Relaxed surfaces of Cs4SnO4 (P-421c)

Miller indices refer to the conventional cell with roughly a = 8.2 Å, c = 7.0 Å. A slab's termination, or an adsorbate's site, needn't be the most stable one. Unless it was free, the lattice is the bulk crystal's, which may come from another functional.

A (110) slab (16 Cs, 16 O and 4 Sn atoms), relaxed in r2SCAN with the first 16 atoms held:
36
Lattice="7.0585 0 0 0 11.6255 0 0 0 26.7102" pbc="T T F"
O 5.959 7.286 11.196
O 2.43 10.153 11.196
Cs 0.428 2.259 11.599
Cs 3.957 3.554 11.599
O 4.629 0.747 11.922
O 1.1 5.066 11.922
Cs 3.101 6.963 12.707
Cs 6.631 10.475 12.707
Cs 6.631 6.963 14.003
Cs 3.101 10.475 14.003
O 1.1 0.747 14.788
O 4.629 5.066 14.788
Cs 3.957 2.259 15.111
Cs 0.428 3.554 15.111
O 2.43 7.286 15.514
O 5.959 10.153 15.514
Cs 5.279 1.855 8.17
Cs 1.75 3.958 8.17
O 1.306 6.572 9.138
O 4.836 10.866 9.138
Cs 3.899 8.016 9.212
Cs 0.37 9.422 9.212
O 2.657 1.556 9.642
O 6.187 4.256 9.642
Sn 0.03 5.845 10.459
Sn 3.559 11.593 10.459
Sn 3.559 5.845 16.252
Sn 0.03 11.593 16.252
O 6.187 1.556 17.068
O 2.657 4.256 17.068
Cs 0.37 8.016 17.498
Cs 3.899 9.422 17.498
O 4.836 6.572 17.573
O 1.306 10.866 17.573
Cs 1.75 1.855 18.54
Cs 5.279 3.958 18.54

A (101) slab (16 Cs, 16 O and 4 Sn atoms), relaxed in r2SCAN with the first 12 atoms held:
36
Lattice="8.2205 0 0 0 10.8351 0 0 0 26.7187" pbc="T T F"
Cs 7.437 2.211 11.464
O 1.57 9.523 11.85
Cs 4.894 8.186 12.113
O 4.624 3.304 12.539
Cs 1.699 6.394 12.524
Cs 2.411 1.534 13.174
Cs 6.521 5.205 13.545
Cs 5.81 0.345 14.194
O 0.513 3.434 14.18
Cs 0.784 9.388 14.605
O 5.68 8.05 14.868
Cs 3.327 4.528 15.254
Cs 6.525 0.609 8.329
Cs 5.934 6.138 8.838
O 0.439 9.766 8.857
Cs 1.433 5.438 9.002
O 5.495 3.214 9.452
Cs 2.838 0.2 9.559
O 2.27 2.945 10.359
O 3.784 5.703 10.528
Sn 4.055 3.732 10.706
Sn 0.005 9.151 10.676
O 7.765 7.215 10.772
O 6.654 10.253 11.198
O 2.544 7.321 15.521
O 3.655 10.358 15.947
Sn 8.165 3.006 16.013
Sn 4.115 8.423 16.043
O 7.895 1.036 16.19
O 6.38 3.794 16.359
Cs 6.948 6.539 17.159
O 1.385 3.525 17.267
Cs 5.543 1.301 17.717
Cs 1.823 0.6 17.88
O 4.549 7.807 17.862
Cs 2.414 6.13 18.39

A (001) slab (16 Cs, 16 O and 4 Sn atoms), relaxed in r2SCAN:
36
Lattice="8.2205 0 0 0 8.2205 0 0 0 29.1668" pbc="T T F"
O 6.529 0.54 8.615
O 1.691 7.681 8.615
Cs 3.222 1.658 8.818
Cs 4.998 6.563 8.818
Sn 0 0 9.481
Cs 6.563 3.187 9.667
Cs 1.657 5.033 9.667
O 0.521 1.611 10.531
O 7.7 6.61 10.531
O 4.604 2.544 11.622
O 3.616 5.677 11.622
Cs 2.438 0.78 12.425
Cs 5.782 7.441 12.425
Sn 4.11 4.11 12.74
Cs 7.454 2.405 13.256
Cs 0.766 5.816 13.256
O 2.553 3.599 13.859
O 5.668 4.621 13.859
O 6.663 0.511 15.308
O 1.557 7.709 15.308
Cs 3.344 1.706 15.911
Cs 4.876 6.515 15.911
Sn 0 0 16.426
Cs 6.549 3.33 16.741
Cs 1.672 4.89 16.741
O 0.494 1.566 17.545
O 7.726 6.654 17.545
O 4.631 2.5 18.636
O 3.59 5.721 18.636
Cs 2.453 0.923 19.5
Cs 5.768 7.298 19.5
Sn 4.11 4.11 19.685
Cs 7.332 2.453 20.349
Cs 0.888 5.768 20.349
O 2.419 3.57 20.552
O 5.802 4.65 20.552
